Relaxed surfaces of LaPO4 (P21/c)

Miller indices refer to the conventional cell with roughly a = 6.5 Å, b = 7.1 Å, c = 8.3 Å, beta = 126.6°. A slab's termination, or an adsorbate's site, needn't be the most stable one. Unless it was free, the lattice is the bulk crystal's, which may come from another functional.

A (011) slab (12 La, 48 O and 12 P atoms), relaxed in r2SCAN:
72
Lattice="6.5112 0 0 1.5849 9.7448 0 0 0 31.0663" pbc="T T F"
O 4.374 2.192 7.833
O 6.407 3.646 8.611
P 5.401 2.513 8.912
La 2.222 2.407 8.969
O 6.329 1.308 9.275
O 4.126 6.085 9.377
O 2.53 0.067 9.709
O 2.083 4.635 9.819
O 4.514 2.965 10.119
O 6.067 8.174 10.205
La 6.253 5.623 10.341
P 3.017 5.747 10.354
O 2.006 6.899 10.607
P 5.043 9.181 10.774
La 1.744 9.309 10.968
O 1.937 2.208 11.334
O 4.354 0.483 11.475
O 3.697 5.318 11.695
O 4.063 8.54 11.789
O 6.506 3.75 11.994
P 0.983 2.674 12.453
La 4.213 2.754 12.506
O 6.177 6.556 12.642
O 6.635 1.442 12.855
O 1.455 8.284 13.294
O 1.927 3.159 13.554
La 3.868 6.99 13.684
P 7.077 7.094 13.757
O 1.559 6.039 14.269
O 4.009 1.108 14.366
O 4.23 4.55 14.501
O 6.107 7.6 14.843
O 3.678 9.224 14.769
O 6.07 2.967 15.14
La 6.298 0.459 15.245
P 3.002 0.549 15.385
P 5.094 4.027 15.682
La 1.798 4.117 15.821
O 2.026 1.61 15.926
O 3.573 6.721 16.223
O 6.003 5.097 16.298
O 3.866 0.027 16.566
O 4.087 3.468 16.7
O 1.61 8.283 16.798
P 2.604 7.228 17.309
La 5.813 7.331 17.382
O 6.169 1.418 17.513
O 1.715 6.038 17.772
O 1.461 3.135 18.211
O 3.504 7.766 18.424
La 3.883 1.823 18.561
P 0.602 1.903 18.613
O 1.59 0.826 19.072
O 5.618 5.782 19.277
O 5.984 9.003 19.372
O 3.743 4.094 19.591
O 6.159 2.368 19.732
La 1.425 5.013 20.098
P 4.638 5.141 20.293
O 7.675 7.422 20.459
P 6.664 8.575 20.713
La 3.428 8.699 20.725
O 3.582 1.612 20.948
O 3.614 6.148 20.861
O 7.597 9.687 21.247
O 5.566 4.51 21.357
O 5.555 8.237 21.689
O 1.767 3.268 21.791
La 5.874 2.169 22.097
P 2.695 2.063 22.154
O 1.689 0.931 22.455
O 3.722 2.385 23.234

A (10-1) slab (8 La, 32 O and 8 P atoms), relaxed in r2SCAN:
48
Lattice="6.8637 0 0 0 7.0967 0 0 0 28.9802" pbc="T T F"
O 6.509 2.21 7.961
O 4.04 1.664 8.464
P 5.391 2.143 8.988
La 1.68 1.408 9.137
O 1.716 3.681 9.423
O 0.98 6.091 9.665
O 5.257 3.443 9.861
O 5.98 1.097 10.045
P 1.559 4.847 10.373
La 5.248 5.908 10.572
O 3.529 0.694 11.04
O 2.911 5.129 11.072
O 0.562 4.526 11.545
O 1.35 1.642 11.583
P 2.68 1.187 12.212
La 5.949 2.438 12.184
O 5.866 7.068 12.626
O 3.405 2.37 12.918
O 5.003 4.806 12.913
O 2.478 0.121 13.308
La 2.374 4.735 13.516
P 5.703 5.966 13.689
O 0.87 2.827 14.108
O 0.176 5.567 14.301
O 5.511 2.018 14.679
O 4.817 6.375 14.872
P 6.848 2.418 15.291
La 3.313 1.186 15.464
O 3.209 3.669 15.672
O 0.684 1.258 16.068
O 2.282 5.918 16.062
O 6.685 3.519 16.354
P 3.007 4.735 16.769
La 6.602 5.986 16.796
O 5.125 0.977 17.436
O 4.337 5.191 17.397
O 2.776 1.58 17.908
O 2.158 4.242 17.94
La 0.44 2.36 18.408
P 4.128 1.299 18.607
O 6.571 4.645 18.935
O 0.43 6.991 19.119
O 4.707 2.542 19.315
O 3.971 0.133 19.558
La 4.007 4.956 19.844
P 0.296 5.691 19.992
O 1.648 5.212 20.516
O 6.042 5.758 21.019

A (010) slab (8 La, 32 O and 8 P atoms), relaxed in r2SCAN:
48
Lattice="6.5112 0 0 1.5849 6.6782 0 0 0 29.723" pbc="T T F"
O 4.548 1.871 7.925
O 2.45 3.285 8.555
P 3.392 2.111 8.897
La 6.682 2.048 9.005
O 2.452 0.883 9.06
O 1.612 6.221 9.235
O 6.273 4.407 9.397
La 3.839 5.22 10.145
P 7.129 5.465 10.139
O 4.088 2.538 10.238
O 6.074 6.408 10.73
O 1.515 4.82 11.226
O 6.637 1.801 11.385
O 2.013 0.191 11.979
P 1.093 1.311 12.483
La 4.326 1.47 12.464
O 4.255 4.208 12.459
O 2.03 2.431 12.938
O 6.023 5.837 13.438
O 0.192 0.765 13.619
P 5.09 4.652 13.69
La 1.784 4.771 13.709
O 6.044 3.486 14.045
O 4.053 4.97 14.779
O 4.043 1.708 14.944
O 2.052 3.192 15.678
La 6.312 1.907 16.014
P 3.006 2.026 16.033
O 7.904 5.913 16.104
O 2.073 0.841 16.285
O 6.066 4.247 16.785
P 7.003 5.367 17.24
O 3.842 2.471 17.264
La 3.771 5.208 17.259
O 6.083 6.487 17.744
O 1.459 4.877 18.338
O 6.581 1.858 18.497
O 2.022 0.27 18.993
O 4.008 4.14 19.485
P 0.967 1.213 19.584
La 4.257 1.458 19.578
O 1.823 2.271 20.326
O 6.484 0.458 20.488
La 1.414 4.63 20.718
O 5.644 5.795 20.663
P 4.704 4.567 20.826
O 5.646 3.393 21.168
O 3.548 4.808 21.798

A (001) slab (8 La, 32 O and 8 P atoms), relaxed in r2SCAN:
48
Lattice="6.5112 0 0 0 7.0967 0 0 0 28.6438" pbc="T T F"
O 4.668 1.061 7.884
O 4.549 5.016 8.504
O 2.58 2.465 8.566
P 3.529 1.282 8.881
O 2.526 0.091 9.034
La 0.187 1.254 9.185
O 0.052 3.651 9.272
La 2.414 4.742 9.583
P 5.553 4.777 9.604
O 6.478 5.993 9.928
O 4.321 1.525 10.21
O 4.736 4.472 10.894
O 2.069 2.936 11.281
O 0.219 1.288 11.735
O 2.107 5.685 11.828
P 1.088 2.433 12.351
La 4.293 2.436 12.448
O 4.034 7.061 12.73
O 0.086 3.502 12.801
La 6.293 5.961 12.847
P 3.004 5.963 13.044
O 1.991 1.948 13.485
O 3.836 4.74 13.509
O 2.015 6.317 14.17
O 6.081 0.779 14.474
O 4.26 2.356 15.135
O 6.105 5.148 15.159
P 5.092 1.133 15.6
La 1.804 1.136 15.797
O 1.499 3.595 15.843
O 4.063 0.036 15.913
La 3.803 4.661 16.196
P 0.496 4.664 16.293
O 5.989 1.411 16.816
O 1.366 5.809 16.909
O 6.027 4.161 17.363
O 3.36 2.624 17.75
O 3.775 5.571 18.434
O 1.618 1.104 18.716
P 2.543 2.32 19.04
La 5.682 2.354 19.06
O 1.532 3.446 19.372
La 1.398 5.842 19.459
O 5.57 7.006 19.609
P 4.567 5.814 19.763
O 3.547 2.081 20.139
O 5.516 4.631 20.077
O 3.428 6.035 20.759

A (012) slab (16 La, 64 O and 16 P atoms), relaxed in r2SCAN:
96
Lattice="6.5112 0 0 1.5849 15.686 0 0 0 27.8873" pbc="T T F"
O 0.453 2.652 7.788
O 2.673 3.961 7.761
O 4.428 10.032 8.084
O 2.052 15.315 8.487
P 1.497 3.436 8.572
La 4.842 3.421 8.672
O 4.825 1.005 9.105
O 6.393 8.786 9.21
La 2.282 9.943 9.242
P 5.47 10.048 9.197
O 6.486 11.207 9.201
O 0.639 4.534 9.29
O 4.593 5.817 9.288
O 2.623 7.499 9.277
P 7.422 15.549 9.48
O 2.172 2.557 9.708
O 6.486 14.344 9.692
La 2.466 0.066 9.761
P 3.568 6.617 10.124
La 6.798 6.687 10.36
O 4.6 10.193 10.491
O 2.122 11.823 10.719
O 0.116 0.242 10.774
O 3.941 13.558 10.844
O 2.617 5.707 10.936
O 4.658 3.464 11.051
O 4.464 7.441 11.069
La 6.257 12.597 11.425
O 2.004 9.05 11.457
P 2.971 12.681 11.664
O 2.582 0.994 12.107
La 2.299 3.613 12.144
O 6.387 4.987 12.213
P 5.517 3.705 12.303
O 5.988 14.963 12.326
O 6.522 2.568 12.507
O 6.576 10.328 12.54
O 1.949 13.506 12.459
O 3.839 11.855 12.64
O 6.73 7.877 12.724
P 1.07 9.182 12.687
La 4.293 9.234 12.744
P 3.432 0.154 13.119
La 0.105 0.197 13.197
O 4.492 3.847 13.438
O 2.174 5.39 13.896
O 2.015 9.342 13.869
O 3.985 15.038 13.922
O 4.337 1.032 13.991
O 4.111 7.069 13.965
O 6.081 12.765 14.018
O 2.019 2.574 14.449
La 6.406 6.225 14.691
P 3.079 6.268 14.769
La 3.803 12.874 15.143
O 4.257 10.253 15.247
P 7.026 12.926 15.201
O 7.878 14.231 15.163
O 1.52 11.78 15.348
O 6.5 3.853 15.381
O 6.147 8.601 15.428
P 0.994 2.716 15.584
O 2.108 7.144 15.561
O 6.636 1.434 15.674
La 4.213 2.808 15.744
O 3.929 5.427 15.781
P 5.125 9.426 16.224
O 6.092 13.058 16.43
La 1.839 9.511 16.463
O 1.853 2.957 16.837
O 3.632 14.667 16.818
O 3.894 0.714 16.951
O 4.156 8.55 17.043
O 6.395 6.18 17.113
O 5.974 10.285 17.168
O 3.496 11.914 17.396
La 7.809 15.42 17.527
P 4.528 15.491 17.764
La 4.045 6.355 18.127
O 4.339 3.865 18.179
O 1.61 7.763 18.195
P 0.674 6.558 18.407
O 1.918 0.604 18.599
O 5.872 1.888 18.597
La 5.814 12.164 18.645
O 5.473 14.609 18.611
O 1.61 10.901 18.687
P 2.626 12.059 18.69
O 1.703 13.321 18.678
O 1.687 5.417 18.782
La 1.669 3 19.216
P 5.014 2.986 19.315
O 6.044 6.793 19.4
O 3.668 12.075 19.803
O 3.838 2.46 20.127
O 6.058 3.77 20.1

A (20-1) slab (16 La, 64 O and 16 P atoms), relaxed in r2SCAN:
96
Lattice="7.0967 0 0 0 13.7681 0 0 0 29.3409" pbc="T T F"
O 3.527 4.455 7.938
O 6.048 4.779 8.007
La 1.235 4.016 8.11
O 1.451 1.759 8.312
P 4.738 4.844 8.814
O 2.012 13.132 8.979
P 1.997 0.811 9.411
O 4.449 6.225 9.465
O 0.243 8.53 9.474
O 4.812 9.049 9.5
La 2.665 8.034 9.596
O 1.582 5.762 9.822
O 3.309 1.373 10.022
O 4.895 3.904 10.046
P 6.111 8.92 10.314
O 0.739 3.548 10.399
O 0.983 0.851 10.625
La 5.758 1.742 10.764
P 1.21 4.881 11.037
La 1.116 11.973 11.016
O 5.846 13.049 10.984
O 6.431 10.251 11.073
O 3.475 12.144 11.283
O 2.127 9.618 11.383
O 5.841 7.945 11.511
O 0.124 5.491 11.918
O 2.959 7.414 11.872
O 2.412 4.59 11.951
La 4.783 5.728 11.97
P 4.678 12.734 11.952
La 2.35 1.925 12.491
O 4.365 0.385 12.589
P 2.496 8.73 12.582
O 4.743 3.119 12.714
O 7.002 2.212 12.83
O 1.526 13.447 13.023
O 5.151 11.904 13.166
O 1.311 8.375 13.504
O 3.589 9.327 13.465
La 6.063 9.546 13.469
O 0.81 11.188 13.489
P 5.912 2.852 13.709
La 1.179 5.812 14.229
O 5.946 6.962 14.209
P 1.199 12.502 14.185
O 3.648 6.095 14.254
O 6.331 4.177 14.353
O 1.981 3.481 14.472
O 5.529 1.936 14.869
O 2.783 1.241 14.988
O 2.397 12.223 15.131
O 0.099 13.091 15.087
La 4.728 13.373 15.112
P 4.747 6.684 15.156
P 2.364 2.565 15.632
O 4.86 10.81 15.837
O 4.358 7.998 15.852
La 2.514 9.639 15.872
O 0.04 9.858 15.876
O 1.603 7.282 16.175
O 5.074 5.739 16.318
O 3.453 3.205 16.511
O 1.195 2.298 16.627
O 0.817 5.033 16.752
P 6.044 10.455 16.759
La 5.899 3.492 16.85
O 5.96 0.827 17.39
P 1.13 6.451 17.389
La 1.234 13.458 17.371
O 3.673 13.694 17.422
O 6.508 11.772 17.468
O 2.292 11.24 17.83
O 5.676 9.568 17.958
O 7.023 7.042 18.058
P 4.758 0.537 18.303
La 4.664 7.212 18.325
O 2.883 8.935 18.267
O 2.298 6.137 18.356
La 2.209 3.676 18.577
O 4.531 4.566 18.716
O 4.288 1.869 18.941
P 2.562 10.266 19.027
O 1.347 1.514 19.295
O 6.857 4.044 19.319
O 5.13 13.424 19.518
La 6.213 11.152 19.745
O 1.264 10.136 19.841
P 5.545 4.606 19.93
O 3.791 10.656 19.867
O 0.901 12.96 19.876
O 5.56 6.054 20.362
P 1.189 0.574 20.527
O 5 3.658 21.029
La 4.783 1.401 21.231
O 2.499 0.638 21.334
O 7.075 0.962 21.403

A (211) slab (24 La, 96 O and 24 P atoms), relaxed in r2SCAN:
144
Lattice="10.9193 0 0 4.6322 14.2941 0 0 0 29.5341" pbc="T T F"
O 9.581 0.811 7.294
O 1.204 0.361 7.578
La 7.915 13.815 8.124
P 10.828 0.908 8.215
O 7.392 11.565 8.37
O 10.988 2.381 8.634
La 7.73 0.749 8.729
O 5.708 2.018 8.703
O 10.392 13.457 9.074
O 3.898 3.666 9.368
O 10.466 0.03 9.453
O 3.511 1.195 9.636
P 4.584 2.355 9.7
P 6.998 11.503 9.849
O 8.009 5.101 9.884
La 10.133 4.099 10.014
O 5.518 11.127 10.085
O 10.928 11.264 10.283
P 11.051 12.759 10.309
O 7.188 13.002 10.304
O 12.54 13.25 10.265
O 8.624 2.084 10.432
La 3.398 5.625 10.604
O 7.811 10.536 10.7
O 12.411 7.016 10.894
O 6.944 7.175 10.919
O 5.724 4.994 10.998
P 7.134 5.665 11.011
O 1.441 4.131 11.135
O 5.047 2.227 11.173
La 15 12.79 11.239
O 10.349 8.453 11.358
O 10.23 5.939 11.496
O 10.411 13.293 11.631
P 11.126 7.209 11.712
La 5.896 9.138 11.758
P 8.899 1.949 11.946
O 3.538 10.291 11.861
La 3.586 0.243 11.985
O 9.864 3.11 12.25
O 4.289 7.104 12.262
La 9.815 10.552 12.293
O 9.554 0.62 12.363
O 7.687 5.168 12.392
O 2.032 2.066 12.469
P 1.979 3.597 12.469
O 3.376 4.259 12.608
O 7.583 2.018 12.713
O 12.147 9.928 12.942
P 13.508 10.624 13.018
O 13.362 12.173 12.954
O 5.867 13.612 13.035
La 5.815 3.669 13.096
O 8.006 12.356 13.129
O 7.848 9.168 13.165
O 5.746 11.139 13.242
O 11.362 7.12 13.255
O 12.077 4.001 13.713
P 6.576 12.368 13.675
O 5.116 0.97 13.832
La 9.765 5.203 13.795
P 4.44 7.096 13.795
La 12.037 14.044 13.872
O 5.298 8.341 14.077
O 5.152 5.831 14.345
O 10.723 11.974 14.329
O 14.045 10.187 14.401
La 0.482 1.449 14.476
O 3.078 7.109 14.499
O 8.394 7.092 14.548
P 8.371 8.624 14.489
O 9.764 9.247 14.67
O 2.85 0.789 14.865
P 4.243 1.412 15.045
O 4.219 2.944 14.986
O 9.536 2.927 15.035
La 12.131 8.587 15.058
O 14.121 14.143 15.133
O 7.462 4.205 15.189
O 6.523 12.357 15.205
O 7.315 1.695 15.457
P 8.174 2.94 15.739
La 2.849 4.833 15.739
O 7.498 9.066 15.702
La 5.209 10.286 15.662
O 11.456 6.035 15.821
P 10.67 11.962 15.859
O 1.252 2.916 16.279
O 11.5 13.191 16.292
O 4.766 0.868 16.369
La 6.799 6.367 16.438
O 9.241 11.974 16.405
O 11.379 10.718 16.499
P 14.658 13.706 16.516
O 0.467 0.108 16.592
O 14.803 12.157 16.58
O 5.031 8.018 16.821
O 9.238 5.777 16.927
O 4.927 4.868 17.142
P 10.635 6.439 17.065
O 10.582 7.97 17.065
O 3.06 9.416 17.171
La 7.431 13.778 17.242
O 8.325 2.933 17.272
O 2.75 6.926 17.284
La 9.028 9.793 17.549
P 3.715 8.087 17.588
O 13.708 14.039 17.673
La 6.718 0.898 17.776
P 1.488 2.827 17.823
O 6.835 11.037 17.903
O 2.384 4.097 18.038
O 2.265 1.584 18.176
La 13.165 11.54 18.295
O 11.173 5.905 18.399
O 7.567 7.809 18.361
P 5.479 4.371 18.524
O 6.89 5.042 18.536
O 5.67 2.861 18.615
O 11.122 3.021 18.641
O 9.435 13.794 18.834
La 9.216 4.411 18.93
O 3.99 7.952 19.102
O 10.058 11.328 19.23
P 6.195 11.571 19.226
O 4.706 11.08 19.269
O 6.318 13.066 19.251
O 11.728 13.203 19.449
La 2.481 5.937 19.52
O 4.605 4.936 19.65
P 10.248 12.827 19.685
P 8.029 7.681 19.834
O 9.103 8.841 19.898
O 13.068 10.007 20.081
O 8.716 6.37 20.166
O 6.854 10.873 20.46
O 6.906 8.019 20.832
La 4.884 9.287 20.805
O 12.545 7.655 20.901
O 9.854 12.765 21.164
P 12.705 9.128 21.319
La 9.331 10.515 21.41
O 11.41 9.675 21.956
O 3.033 9.225 22.24

A (30-1) slab (24 La, 96 O and 24 P atoms), relaxed in r2SCAN:
144
Lattice="7.0967 0 0 0 21.6736 0 0 0 29.7544" pbc="T T F"
O 3.501 3.994 7.947
O 6.02 4.321 7.975
La 1.209 3.573 8.189
O 1.44 1.378 8.719
P 4.709 4.502 8.762
O 4.82 8.772 8.82
O 0.236 8.196 8.921
La 2.668 7.746 9.09
O 4.421 5.967 9.198
O 1.565 5.545 9.627
P 6.096 8.714 9.678
O 2.001 20.783 9.736
O 5.965 12.873 9.84
O 3.442 12.317 9.878
P 1.978 0.604 9.95
O 4.859 3.758 10.12
La 1.031 11.834 10.107
O 6.453 10.126 10.255
O 3.286 1.255 10.478
O 0.698 3.449 10.516
O 2.156 9.637 10.623
P 4.673 12.799 10.664
O 0.199 16.415 10.852
O 4.762 16.921 10.866
P 1.174 4.857 10.956
O 5.764 7.933 10.988
O 0.957 0.823 11.138
La 2.608 15.894 11.095
La 5.727 1.718 11.154
O 4.319 14.201 11.27
O 2.882 7.474 11.419
O 0.087 5.595 11.73
O 1.523 13.699 11.681
P 6.073 16.878 11.657
La 4.744 5.822 11.779
O 5.82 21.012 11.752
O 2.371 4.698 11.908
P 2.44 8.882 11.938
La 1.093 19.941 11.925
O 4.953 11.982 11.969
O 3.45 20.152 12.176
O 6.394 18.294 12.255
O 0.78 11.528 12.459
La 5.974 9.849 12.729
O 2.08 17.693 12.677
La 2.32 2.157 12.837
O 1.216 8.689 12.845
O 3.528 9.552 12.766
P 4.652 20.834 12.754
O 4.709 3.369 12.878
P 1.22 12.927 12.982
O 5.855 16.051 12.974
O 6.968 2.491 13.127
O 4.331 0.657 13.173
O 2.945 15.583 13.454
O 1.485 0.032 13.693
La 4.791 13.886 13.69
O 5.901 7.373 13.792
O 0.129 13.601 13.807
P 5.878 3.251 13.903
O 2.43 12.749 13.916
La 1.135 6.256 13.977
O 3.604 6.528 13.968
P 2.486 16.974 13.972
O 5.123 20.195 14.08
O 6.295 4.658 14.337
O 0.782 19.538 14.485
O 1.946 3.989 14.568
La 6.054 17.884 14.68
P 4.706 7.242 14.773
O 4.869 11.413 14.787
O 3.585 17.701 14.751
O 0.037 10.483 15.003
O 1.321 16.771 14.967
P 1.157 20.942 14.981
La 2.506 10.299 15.075
O 5.494 2.521 15.186
O 4.33 8.646 15.269
O 2.747 1.852 15.417
O 1.575 7.989 15.675
La 4.683 0.254 15.777
P 6.034 11.21 15.782
O 5.978 15.434 15.838
O 0.056 21.655 15.786
P 2.33 3.259 15.852
O 3.677 14.583 15.947
O 2.353 20.811 15.962
O 5.033 6.478 16.061
La 1.243 14.298 16.065
O 6.493 12.601 16.3
O 3.42 4.019 16.627
O 0.783 5.853 16.581
O 2.307 12.133 16.78
P 4.769 15.257 16.773
O 1.16 3.141 16.876
La 5.868 4.353 16.918
O 4.764 19.495 16.909
P 1.104 7.35 17
La 2.426 18.334 17.025
O 7.076 18.632 16.988
O 5.629 10.491 17.078
O 4.328 16.655 17.295
O 2.846 9.89 17.499
O 6.999 8.032 17.578
O 5.919 1.812 17.846
La 4.641 8.243 17.829
O 1.405 16.201 17.786
P 5.988 19.301 17.816
La 1.196 0.688 17.975
O 3.636 0.915 18.025
O 2.271 7.172 18.002
P 2.525 11.306 18.097
O 5.072 14.485 18.074
O 6.43 20.71 18.336
O 0.771 13.982 18.484
La 2.179 4.792 18.601
O 4.505 5.687 18.617
La 6.156 12.29 18.659
P 4.722 1.653 18.798
O 2.215 20.25 18.766
O 1.214 11.263 18.889
O 3.747 11.769 18.902
P 1.124 15.385 19.091
O 5.705 18.546 19.132
O 4.246 3.061 19.238
O 6.834 5.255 19.277
O 2.905 18.058 19.499
O 1.311 2.752 19.635
La 4.58 16.35 19.647
P 5.526 5.906 19.804
O 2.416 15.311 19.915
O 6.99 15.866 19.877
O 5.55 7.4 20.018
O 5.113 0.965 20.127
P 2.548 19.47 20.076
O 0.872 0.543 20.556
La 6.217 20.438 20.665
O 3.785 19.988 20.833
O 1.271 19.412 20.934
P 1.161 2.008 20.992
O 4.988 5.132 21.035
La 4.757 2.937 21.566
O 2.472 2.189 21.78
O 7.049 2.516 21.807

A (100) slab (8 La, 32 O and 8 P atoms), relaxed in r2SCAN:
48
Lattice="7.0967 0 0 0 8.2986 0 0 0 24.8904" pbc="T T F"
O 5.914 3.872 7.853
O 4.731 8.021 7.853
O 3.393 3.33 8.013
O 0.155 7.479 8.013
La 0.98 2.903 8.35
La 2.569 7.053 8.35
P 4.621 3.979 8.67
P 6.024 8.128 8.67
O 6.383 1.338 8.925
O 4.262 5.487 8.925
O 2.081 0.942 9.437
O 1.467 5.092 9.437
O 4.891 3.504 10.135
O 5.754 7.654 10.135
O 0.714 3.173 10.703
O 2.834 7.322 10.703
P 2.4 0.503 10.881
P 1.149 4.653 10.881
La 5.935 1.586 11.361
La 4.71 5.736 11.361
O 3.499 1.352 11.515
O 0.05 5.501 11.515
O 1.199 0.558 11.842
O 2.349 4.707 11.842
O 4.748 3.592 13.048
O 5.897 7.741 13.048
O 7.047 2.797 13.375
O 3.598 6.947 13.375
La 2.386 2.563 13.529
La 1.162 6.712 13.529
P 5.948 3.646 14.009
P 4.697 7.795 14.009
O 4.263 0.976 14.187
O 6.382 5.126 14.187
O 1.343 0.645 14.755
O 2.206 4.794 14.755
O 5.63 3.207 15.453
O 5.015 7.356 15.453
O 2.835 2.811 15.966
O 0.713 6.961 15.966
P 1.073 0.171 16.221
P 2.475 4.32 16.221
La 4.528 1.246 16.54
La 6.117 5.395 16.54
O 6.941 0.819 16.877
O 3.704 4.969 16.877
O 2.365 0.278 17.037
O 1.183 4.427 17.037

A (112) slab (20 La, 80 O and 20 P atoms), relaxed in r2SCAN:
120
Lattice="9.6311 0 0 -2.5032 14.816 0 0 0 26.9205" pbc="T T F"
O 2.493 14.295 7.701
O -0.558 7.167 8.016
O 2.636 7.966 8.102
La 3.93 12.565 8.168
O 5.42 14.294 8.227
O 7.145 1.924 8.271
La 1.458 6.028 8.432
O -0.033 1.347 8.623
O 2.569 10.478 8.56
O 0.155 14.447 8.698
P 8.158 0.888 8.81
P 3.133 9.087 9.041
P 1.635 14.354 8.967
O 4.66 9.161 9.075
P -0.803 7.746 9.41
O -0.688 9.286 9.475
O 2.076 13.056 9.748
O 0.768 4.096 9.848
O 4.49 0.725 9.921
La 1.888 1.547 9.965
O 7.476 7.413 10.041
La 6.046 2.643 10.186
O 2.995 5.955 10.18
O 0.33 7.064 10.25
O 4.78 11.758 10.182
O 7.789 0.851 10.342
O 3.615 3.485 10.346
O -1.581 11.862 10.343
O 2.485 8.908 10.441
La 6.548 9.782 10.45
La 0.948 10.86 10.503
O 5.372 5.15 10.672
O 8.033 4.002 10.766
P 3.877 4.906 10.909
O -1.73 14.386 10.881
P -0.099 3.85 11.095
P -1.358 12.975 11.375
O 0.245 2.449 11.639
P 4.385 11.9 11.666
O 0.137 12.879 11.763
O 2.915 11.527 11.973
O 5.919 8.149 12.104
O 4.499 13.372 12.082
O 0.157 4.878 12.238
La 7.261 5.974 12.165
La 1.731 6.968 12.227
O 2.776 1.075 12.25
O 6.042 1.462 12.449
O 3.463 5.098 12.382
O -1.513 9.995 12.389
O 5.316 10.926 12.396
La 8.677 0.277 12.503
La 2.108 14.124 12.546
O 7.378 12.83 12.625
O 0.915 9.532 12.807
O -0.644 7.64 12.893
O 6.077 3.899 12.982
O 3.604 8.201 13.148
P -0.539 9.135 13.212
P 5.107 8.024 13.39
P 6.422 2.509 13.53
P 2.438 1.398 13.708
O 7.926 2.332 13.773
O 5.453 6.634 13.938
O 2.543 2.893 14.027
O 0.984 1.002 14.114
O 1.649 12.519 14.295
La 2.853 10.256 14.418
La 6.919 11.225 14.375
O 3.412 0.539 14.531
O 8.067 5.435 14.539
O 5.488 9.071 14.472
O 3.711 14.424 14.524
La 0.168 3.566 14.693
O 1.742 5.655 14.683
O -0.877 9.458 14.67
O 5.611 2.385 14.817
La 4.269 4.56 14.755
O 4.528 11.977 14.839
O 6.112 13.823 14.947
O -0.742 12.471 15.157
O 1.653 8.084 15.281
P 4.642 13.449 15.255
P 0.753 12.374 15.545
P 1.998 6.683 15.825
P 7.653 5.627 16.011
O 1.126 10.963 16.039
O 6.157 5.383 16.249
O 3.497 6.531 16.155
La -1.552 14.489 16.418
La 4.982 0.751 16.471
O 9.045 1.625 16.48
O 7.915 7.048 16.575
O 3.741 9.682 16.579
O 0.977 13.488 16.578
O 1.568 3.469 16.671
O 8.535 4.578 16.741
La 5.484 7.891 16.735
O 4.246 13.591 16.738
O 4.054 3.12 16.88
La 0.011 8.986 16.955
O 7.04 9.809 16.999
O 1.131 6.437 17.073
O 6.95 12.294 17.173
O 2.586 1.247 17.446
P 2.702 2.787 17.51
O 6.87 1.372 17.845
P 8.397 1.446 17.879
P 7.392 10.996 17.953
P 3.372 9.645 18.11
O -0.759 10.902 18.223
O 1.932 9.187 18.297
O 8.961 0.055 18.361
La 0.441 4.506 18.488
O 4.384 8.61 18.649
O 3.606 11.055 18.693
O 8.894 2.567 18.818
La 5.097 12.784 18.752
O 2.457 3.366 18.904
O 6.534 11.054 19.22
